Relaxed surfaces of Sr2ZnSi2O7 (P-421m)

Miller indices refer to the conventional cell with roughly a = 8.1 Å, c = 5.2 Å. A slab's termination, or an adsorbate's site, needn't be the most stable one. Unless it was free, the lattice is the bulk crystal's, which may come from another functional.

A (001) slab (28 O, 8 Si, 8 Sr and 4 Zn atoms), relaxed in r2SCAN+rVV10:
48
Lattice="7.9744 0 0 0 7.9744 0 0 0 25.6232" pbc="T T F"
Sr 2.746 1.241 8.122
Sr 5.228 6.733 8.122
O 5.033 1.046 8.915
O 2.941 6.929 8.915
O 0.735 1.468 9.247
O 2.52 3.252 9.247
O 5.455 4.723 9.247
O 7.239 6.507 9.247
O 0 3.987 9.381
Si 1.074 2.913 9.951
Si 6.9 5.061 9.951
Zn 0 0 10.246
Zn 3.987 3.987 10.246
Si 5.106 1.119 10.525
Si 2.869 6.856 10.525
O 3.987 0 11.074
O 6.464 0.645 11.267
O 4.632 2.477 11.267
O 3.342 5.497 11.267
O 1.51 7.33 11.267
O 1.097 2.89 11.563
O 6.878 5.084 11.563
Sr 6.663 2.676 12.769
Sr 1.311 5.298 12.769
Sr 2.676 1.311 12.854
Sr 5.298 6.663 12.854
O 5.084 1.097 14.06
O 2.89 6.878 14.06
O 0.645 1.51 14.356
O 2.477 3.342 14.356
O 5.497 4.632 14.356
O 7.33 6.464 14.356
O 0 3.987 14.549
Si 1.119 2.869 15.098
Si 6.856 5.106 15.098
Zn 0 0 15.377
Zn 3.987 3.987 15.377
Si 5.061 1.074 15.672
Si 2.913 6.9 15.672
O 3.987 0 16.242
O 6.507 0.735 16.376
O 4.723 2.52 16.376
O 3.252 5.455 16.376
O 1.468 7.239 16.376
O 1.046 2.941 16.708
O 6.929 5.033 16.708
Sr 6.733 2.746 17.501
Sr 1.241 5.228 17.501

A (001) slab with Si2Sr2O6 beyond the crystal's formula (62 O, 18 Si, 18 Sr and 8 Zn atoms), relaxed in r2SCAN+rVV10:
106
Lattice="7.9744 0 0 0 15.9489 0 0 0 30.2921" pbc="T T F"
Si 2.898 6.873 8.239
O 4.013 7.98 8.323
O 3.288 5.373 8.509
O 1.412 7.292 8.539
Sr 1.353 5.381 10.228
Sr 5.286 6.853 10.187
Sr 2.723 9.254 10.194
Sr 2.832 1.294 10.417
Sr 5.246 14.65 10.417
O 5.067 1.036 11.218
O 2.97 14.963 11.242
O 2.885 6.878 11.301
O 4.974 8.991 11.271
O 2.393 3.438 11.499
O 7.412 6.402 11.48
O 0.826 1.437 11.588
O 5.38 4.853 11.565
O 0.771 9.403 11.589
O 2.524 11.226 11.559
O 5.462 12.697 11.619
O 7.255 14.463 11.588
O 7.842 3.887 11.694
O 7.969 11.921 11.751
Si 1.033 2.884 12.293
Si 6.822 5.068 12.267
Si 1.104 10.85 12.273
Si 6.917 13.019 12.302
Zn 3.964 4.029 12.563
Zn 7.954 7.982 12.557
Zn 3.978 11.933 12.563
Zn 0.03 15.913 12.573
Si 5.131 1.118 12.826
Si 2.903 14.849 12.85
Si 2.858 6.88 12.914
Si 5.07 9.081 12.858
O 4.042 15.945 13.415
O 4.603 2.489 13.521
O 3.944 7.992 13.468
O 6.509 0.707 13.564
O 3.322 5.5 13.636
O 1.467 7.304 13.627
O 6.432 8.558 13.585
O 4.649 10.447 13.626
O 3.351 13.475 13.578
O 1.552 15.336 13.607
O 1.109 2.919 13.886
O 6.856 5.101 13.866
O 1.119 10.837 13.898
O 6.913 13.069 13.917
Sr 6.63 2.66 15.113
Sr 1.301 5.295 15.125
Sr 6.689 10.657 15.071
Sr 1.334 13.283 15.088
Sr 2.702 1.304 15.221
Sr 5.288 6.666 15.167
Sr 2.643 9.301 15.179
Sr 5.321 14.628 15.204
O 5.107 1.124 16.394
O 2.869 6.861 16.426
O 5.096 9.042 16.406
O 2.926 14.842 16.375
O 0.662 1.514 16.666
O 2.445 3.404 16.707
O 5.454 4.658 16.665
O 7.309 6.462 16.656
O 2.522 11.254 16.728
O 5.539 12.574 16.685
O 7.338 14.435 16.715
O 7.931 3.97 16.824
O 0.616 9.472 16.772
O 0.055 11.965 16.877
Si 1.083 2.881 17.434
Si 6.845 5.082 17.378
Si 6.89 13.061 17.442
Si 1.144 10.843 17.467
Zn 7.965 0.029 17.729
Zn 3.967 3.98 17.735
Zn 7.952 7.933 17.729
Zn 4.017 11.997 17.719
Si 5.091 1.112 18.019
Si 2.835 6.894 18.025
Si 5.021 9.078 17.999
Si 2.929 14.892 17.99
O 3.982 0.041 18.541
O 3.855 8.074 18.598
O 6.511 0.736 18.733
O 4.758 2.558 18.703
O 1.393 7.108 18.727
O 4.813 10.524 18.704
O 3.268 13.448 18.704
O 1.475 15.213 18.673
O 3.425 5.559 18.812
O 6.38 8.523 18.793
O 0.987 2.971 19.021
O 6.872 5.083 18.991
O 1.08 10.926 19.074
O 6.958 12.947 19.05
Sr 6.819 10.668 19.876
Sr 1.259 13.261 19.875
Sr 6.71 2.708 20.098
Sr 1.298 5.108 20.105
Sr 5.34 6.581 20.064
O 5.399 4.67 21.754
O 7.275 6.588 21.783
O 0.025 3.982 21.97
Si 6.885 5.089 22.053

A (001) slab with Si2Sr2O6 beyond the crystal's formula (34 O, 10 Si, 10 Sr and 4 Zn atoms), relaxed in r2SCAN+rVV10:
58
Lattice="7.9744 0 0 0 7.9744 0 0 0 30.2921" pbc="T T F"
Si 5.051 1.066 8.253
O 3.942 7.928 8.345
O 6.534 0.648 8.564
O 4.63 2.547 8.573
Sr 2.688 1.18 10.16
Sr 6.596 2.611 10.208
Sr 5.182 6.671 10.151
O 2.995 6.961 11.242
O 5.082 1.076 11.303
O 0.542 1.582 11.483
O 5.568 4.531 11.49
O 2.575 3.127 11.597
O 7.116 6.564 11.604
O 0.112 4.104 11.71
Si 1.124 2.921 12.275
Si 6.904 5.115 12.283
Zn 4.009 3.969 12.55
Zn 7.971 0.021 12.551
Si 2.9 6.865 12.826
Si 5.099 1.089 12.914
O 1.518 7.34 13.546
O 4.002 7.953 13.469
O 6.481 0.647 13.643
O 4.641 2.473 13.63
O 3.355 5.483 13.558
O 1.077 2.87 13.877
O 6.849 5.073 13.887
Sr 6.656 2.671 15.124
Sr 1.325 5.313 15.079
Sr 2.669 1.316 15.168
Sr 5.312 6.648 15.213
O 5.064 1.118 16.415
O 2.862 6.888 16.405
O 2.494 3.34 16.649
O 0.654 1.514 16.662
O 5.505 4.622 16.746
O 7.342 6.479 16.734
O 0.015 4.009 16.823
Si 1.111 2.898 17.378
Si 6.887 5.096 17.466
Zn 0.021 0.018 17.743
Zn 3.983 3.966 17.741
Si 5.111 1.066 18.017
Si 2.917 6.847 18.009
O 4.099 7.857 18.582
O 6.562 0.86 18.695
O 3.129 5.397 18.688
O 4.529 2.405 18.809
O 1.581 7.43 18.802
O 1.095 2.911 18.989
O 6.982 5.001 19.05
Sr 2.609 1.376 20.084
Sr 6.675 2.807 20.132
Sr 1.195 5.291 20.142
O 0.643 1.441 21.72
O 2.546 3.339 21.728
O 7.929 4.034 21.947
Si 1.064 2.921 22.039

A (001) slab with Si2ZnO7 beyond the crystal's formula (42 O, 12 Si, 10 Sr and 6 Zn atoms, net moment 3.9 μB), relaxed in r2SCAN+rVV10:
70
Lattice="7.9744 0 0 0 7.9744 0 0 0 30.7693" pbc="T T F"
Sr 5.098 6.868 7.963
O 5.255 1.003 8.945
O 2.989 6.713 8.947
O 0.709 1.524 9.306
O 2.468 3.299 9.297
O 5.408 4.79 9.274
O 7.181 6.561 9.274
O 7.932 4.033 9.4
Si 1.031 2.966 9.977
Si 6.847 5.122 9.957
Zn 3.995 3.951 10.208
Zn 0.044 7.973 10.207
Si 5.147 1.076 10.521
Si 2.916 6.82 10.523
O 4.045 7.922 11.097
O 4.635 2.446 11.245
O 1.546 7.33 11.245
O 6.529 0.656 11.3
O 3.338 5.438 11.303
O 1.055 2.946 11.589
O 6.856 5.115 11.572
Sr 2.662 1.334 12.795
Sr 6.663 2.712 12.775
Sr 1.281 5.305 12.776
Sr 5.322 6.648 12.869
O 2.868 6.87 14.031
O 5.113 1.14 14.052
O 0.64 1.512 14.343
O 2.478 3.339 14.354
O 5.51 4.615 14.373
O 7.339 6.454 14.384
O 0.009 3.987 14.583
Si 1.116 2.866 15.117
Si 6.87 5.087 15.141
Zn -0.001 0.011 15.385
Zn 3.986 3.976 15.385
Si 2.882 6.875 15.629
Si 5.103 1.121 15.652
O 3.996 0 16.187
O 6.465 0.648 16.415
O 4.627 2.476 16.426
O 3.351 5.508 16.385
O 1.523 7.346 16.397
O 1.126 2.848 16.717
O 6.855 5.091 16.739
Sr 1.335 5.314 17.9
Sr 2.676 1.275 17.994
Sr 6.649 2.653 17.975
Sr 5.269 6.656 17.994
O 5.043 1.041 19.18
O 2.869 6.846 19.197
O 0.648 1.541 19.524
O 2.542 3.332 19.469
O 5.533 4.632 19.524
O 7.325 6.523 19.466
O 0.058 4.04 19.673
Si 1.159 2.911 20.248
Si 6.904 5.142 20.246
Zn 0.008 0.036 20.561
Zn 4.031 3.988 20.562
Si 5.018 1.022 20.793
Si 2.86 6.84 20.813
O 3.945 7.929 21.369
O 6.455 0.688 21.473
O 4.696 2.464 21.463
O 3.193 5.401 21.496
O 1.42 7.172 21.495
O 1.267 2.984 21.824
O 6.977 5.249 21.823
Sr 1.111 5.094 22.807

A (001) slab with Sr2O4 beyond the crystal's formula (32 O, 8 Si, 10 Sr and 4 Zn atoms), relaxed in r2SCAN+rVV10:
54
Lattice="7.9744 0 0 0 7.9744 0 0 0 28.7752" pbc="T T F"
O 6.157 0.607 7.888
O 4.742 1.04 8.042
Sr 6.493 2.456 9.334
Sr 5.299 6.912 9.355
Sr 2.864 1.212 9.46
O 3.058 6.998 10.459
O 5.527 4.531 10.641
O 5.134 1.113 10.683
O 0.544 1.553 10.661
O 2.562 3.149 10.807
O 7.133 6.557 10.839
O 0.06 4.064 10.869
Si 1.089 2.91 11.454
Si 6.864 5.083 11.458
Zn 7.962 0.032 11.797
Zn 4.028 3.949 11.785
Si 2.934 6.864 12.043
Si 5.128 1.089 12.273
O 1.543 7.349 12.743
O 3.351 5.47 12.769
O 4.029 7.923 12.754
O 4.616 2.473 12.949
O 6.511 0.633 12.985
O 1.05 2.863 13.058
O 6.799 5.039 13.068
Sr 1.326 5.335 14.278
Sr 2.653 1.292 14.378
Sr 6.64 2.695 14.398
Sr 5.313 6.627 14.497
O 5.037 1.124 15.717
O 2.811 6.923 15.707
O 0.629 1.515 15.826
O 2.524 3.355 15.791
O 0.042 4.039 16.022
O 5.53 4.613 16.032
O 7.338 6.492 16.007
Si 1.141 2.898 16.502
Si 6.921 5.097 16.732
Zn 0.041 0.038 16.991
Zn 3.975 3.955 16.979
Si 5.076 1.078 17.321
Si 2.877 6.879 17.318
O 3.146 5.405 17.936
O 4.047 7.897 17.906
O 6.549 0.839 17.968
O 4.531 2.434 18.115
O 1.147 2.875 18.093
O 1.54 7.431 18.134
O 7.045 4.964 18.316
Sr 6.851 2.775 19.315
Sr 2.506 1.532 19.441
Sr 1.312 5.05 19.42
O 0.754 2.948 20.733
O 2.17 3.381 20.887

A (001) slab with Si2ZnO7 beyond the crystal's formula (56 O, 16 Si, 14 Sr and 8 Zn atoms), relaxed in r2SCAN+rVV10:
94
Lattice="7.9744 0 0 0 15.9489 0 0 0 25.6232" pbc="T T F"
Sr 6.884 10.908 8.045
Sr 6.742 2.689 8.093
Sr 1.248 5.266 8.12
O 1.046 2.958 8.882
O 6.932 4.997 8.896
O 1.03 10.676 8.95
O 6.672 13.024 8.958
O 6.569 8.754 9.243
O 6.454 0.705 9.296
O 4.729 2.527 9.275
O 3.278 5.464 9.267
O 1.515 7.252 9.311
O 4.797 10.519 9.312
O 1.418 15.202 9.312
O 3.896 0.047 9.414
O 4.055 7.975 9.404
O 3.291 13.444 9.352
Si 5.016 1.077 9.982
Si 2.971 6.911 9.979
Si 5.135 9.061 9.959
Si 2.854 14.869 9.967
Zn 0.04 8.028 10.244
Zn 3.98 11.954 10.203
Zn 7.921 15.884 10.219
Zn 4.001 3.997 10.257
Si 1.117 2.861 10.486
Si 6.871 5.1 10.503
Si 1.095 10.827 10.518
Si 6.803 13.06 10.528
O 0.019 3.987 11.067
O 7.937 11.943 11.058
O 0.626 1.487 11.198
O 2.48 3.315 11.236
O 7.343 6.476 11.216
O 2.471 11.317 11.245
O 5.517 4.636 11.267
O 5.449 12.584 11.331
O 7.279 14.42 11.293
O 0.646 9.488 11.358
O 5.059 1.094 11.591
O 2.959 6.875 11.592
O 5.14 9.057 11.577
O 2.854 14.864 11.589
Sr 2.67 1.31 12.768
Sr 6.684 2.669 12.845
Sr 1.353 5.288 12.846
Sr 5.34 6.674 12.777
Sr 2.697 9.292 12.778
Sr 1.273 13.271 12.811
Sr 5.261 14.639 12.813
Sr 6.658 10.652 12.855
O 1.153 2.905 14.046
O 6.946 5.086 14.032
O 1.072 10.867 14.032
O 6.841 13.046 14.035
O 4.633 2.474 14.266
O 3.292 13.49 14.33
O 1.462 15.327 14.292
O 6.459 0.645 14.378
O 3.356 5.486 14.407
O 1.53 7.326 14.356
O 6.467 8.647 14.387
O 4.613 10.474 14.425
O 3.95 0.019 14.565
O 4.006 7.974 14.557
Si 5.082 1.135 15.105
Si 2.884 6.862 15.121
Si 5.105 9.101 15.137
Si 2.816 14.851 15.095
Zn 7.967 0.007 15.42
Zn 4.027 3.933 15.38
Zn 0.013 7.964 15.366
Zn 3.934 12.026 15.404
Si 6.958 5.05 15.644
Si 1.029 10.885 15.641
Si 1.148 2.901 15.664
Si 6.841 13.041 15.656
O 0.068 3.987 16.219
O 7.884 11.914 16.209
O 0.81 1.443 16.311
O 5.502 4.709 16.313
O 0.742 9.434 16.349
O 2.467 11.256 16.328
O 5.405 12.709 16.312
O 7.278 14.467 16.272
O 2.582 3.208 16.38
O 7.266 6.498 16.356
O 5.017 1.285 16.674
O 2.945 6.965 16.727
O 5.033 9.004 16.741
O 2.685 14.886 16.665
Sr 5.235 6.695 17.503
Sr 2.754 9.273 17.531
Sr 2.897 1.054 17.579

A (001) slab with Si2ZnO7 beyond the crystal's formula (56 O, 16 Si, 14 Sr and 8 Zn atoms, net moment 3.7 μB), relaxed in r2SCAN+rVV10:
94
Lattice="7.9744 0 0 0 15.9489 0 0 0 25.6232" pbc="T T F"
Sr 6.864 10.925 8.049
Sr 6.76 2.697 8.075
Sr 1.256 5.276 8.119
O 1.063 2.966 8.869
O 6.942 5.002 8.898
O 1.014 10.691 8.957
O 6.651 13.046 8.97
O 6.487 0.71 9.265
O 4.757 2.536 9.266
O 3.287 5.477 9.265
O 1.513 7.259 9.316
O 6.561 8.779 9.259
O 4.775 10.541 9.296
O 3.271 13.47 9.276
O 1.455 15.183 9.253
O 3.93 0.056 9.394
O 4.048 7.994 9.407
Si 5.057 1.086 9.966
Si 2.972 6.921 9.982
Si 5.119 9.091 9.961
Si 2.891 14.898 9.959
Zn 4.007 3.999 10.247
Zn 0.028 8.022 10.245
Zn 3.934 11.962 10.217
Zn 7.93 15.852 10.215
Si 1.126 2.854 10.473
Si 6.875 5.091 10.505
Si 1.068 10.826 10.529
Si 6.774 13.062 10.545
O 0.01 3.961 11.063
O 7.891 11.925 11.064
O 0.663 1.461 11.166
O 2.482 3.325 11.229
O 7.357 6.463 11.222
O 5.517 4.641 11.269
O 2.431 11.343 11.261
O 5.406 12.61 11.33
O 7.286 14.409 11.309
O 0.639 9.478 11.362
O 5.084 1.091 11.575
O 2.962 6.881 11.594
O 5.121 9.089 11.579
O 2.871 14.877 11.57
Sr 2.671 1.312 12.746
Sr 6.682 2.658 12.844
Sr 1.355 5.283 12.844
Sr 5.342 6.678 12.779
Sr 2.695 9.303 12.779
Sr 1.274 13.266 12.798
Sr 5.262 14.644 12.826
Sr 6.658 10.65 12.877
O 1.134 2.873 14.044
O 6.95 5.081 14.029
O 1.097 10.871 14.048
O 6.858 13.033 14.053
O 4.627 2.483 14.261
O 3.298 13.501 14.314
O 1.419 15.301 14.294
O 6.419 0.619 14.363
O 3.37 5.499 14.401
O 1.529 7.321 14.355
O 6.469 8.637 14.394
O 4.65 10.5 14.457
O 3.904 0.037 14.56
O 3.998 8.001 14.56
Si 5.055 1.136 15.094
Si 2.888 6.87 15.118
Si 5.113 9.107 15.15
Si 2.787 14.848 15.078
Zn 7.921 -0.001 15.406
Zn 4.015 3.939 15.379
Zn 0.019 7.963 15.376
Zn 3.943 12.059 15.408
Si 6.959 5.041 15.641
Si 1.132 2.87 15.662
Si 1.07 10.876 15.657
Si 6.878 13.013 15.664
O 0.061 3.967 16.216
O 7.917 11.906 16.229
O 0.788 1.421 16.327
O 5.501 4.702 16.307
O 7.259 14.44 16.347
O 2.574 3.183 16.364
O 7.274 6.484 16.358
O 0.77 9.425 16.357
O 2.5 11.251 16.358
O 5.442 12.728 16.37
O 5.001 1.27 16.666
O 2.955 6.959 16.726
O 2.663 14.865 16.653
O 5.05 8.995 16.754
Sr 5.243 6.685 17.504
Sr 2.773 9.265 17.549
Sr 2.877 1.037 17.574
